Relaxed crystal structures

LaMg3Ni (P21/m), relaxed in r2SCAN:
{"group": "P2_1/m", "cell": {"a": 5.477, "b": 5.961, "c": 7.342, "beta": 108.77}, "sites": [["La", "2e", 0.0891, 0.25, 0.3968], ["Mg", "2e", 0.0356, 0.25, 0.886], ["Mg", "4f", 0.4833, 0.5031, 0.2044], ["Ni", "2e", 0.6666, 0.25, 0.525]]}

Ca3LaNi2 (C2/m), relaxed in r2SCAN:
{"group": "C2/m", "cell": {"a": 17.362, "b": 3.991, "c": 11.981, "beta": 122.62}, "sites": [["Ca", "4i", 0.0887, 0, 0.4426], ["Ca", "4i", 0.0882, 0, 0.9445], ["Ca", "4i", 0.3433, 0, 0.746], ["La", "4i", 0.3286, 0, 0.2387], ["Ni", "4i", 0.2602, 0, 0.9474], ["Ni", "4i", 0.2629, 0, 0.4592]]}

LaNiSb (P63/mmc), relaxed in LDA:
{"group": "P6_3/mmc", "cell": {"a": 4.323, "c": 8.287}, "sites": [["La", "2a", 0, 0, 0], ["Ni", "2c", "1/3", "2/3", 0.25], ["Sb", "2d", "1/3", "2/3", 0.75]]}

LaNiAl6 (P4/mmm), relaxed in r2SCAN:
{"group": "P4/mmm", "cell": {"a": 4.227, "c": 8.319}, "sites": [["La", "1a", 0, 0, 0], ["Ni", "1b", 0, 0, 0.5], ["Al", "2h", 0.5, 0.5, 0.151], ["Al", "4i", 0, 0.5, 0.3421]]}

La4Mg3Ni2 (P2/m), relaxed in r2SCAN:
{"group": "P2/m", "cell": {"a": 7.934, "b": 3.788, "c": 8.626, "beta": 109.94}, "sites": [["La", "2m", 0.0948, 0, 0.7182], ["La", "2m", 0.3976, 0, 0.1775], ["Mg", "1b", 0, 0.5, 0], ["Mg", "2n", 0.2985, 0.5, 0.4913], ["Ni", "2n", 0.3389, 0.5, 0.901]]}

La4Ni3Ge (Amm2), relaxed in r2SCAN:
{"group": "Amm2", "cell": {"a": 8.537, "b": 4.028, "c": 11.286}, "sites": [["La", "2a", 0, 0, 0.138], ["La", "2b", 0.5, 0, 0.1284], ["La", "4c", 0.2632, 0, 0.8654], ["Ge", "2a", 0, 0, 0.4294], ["Ni", "2b", 0.5, 0, 0.4341], ["Ni", "4c", 0.2435, 0, 0.562]]}
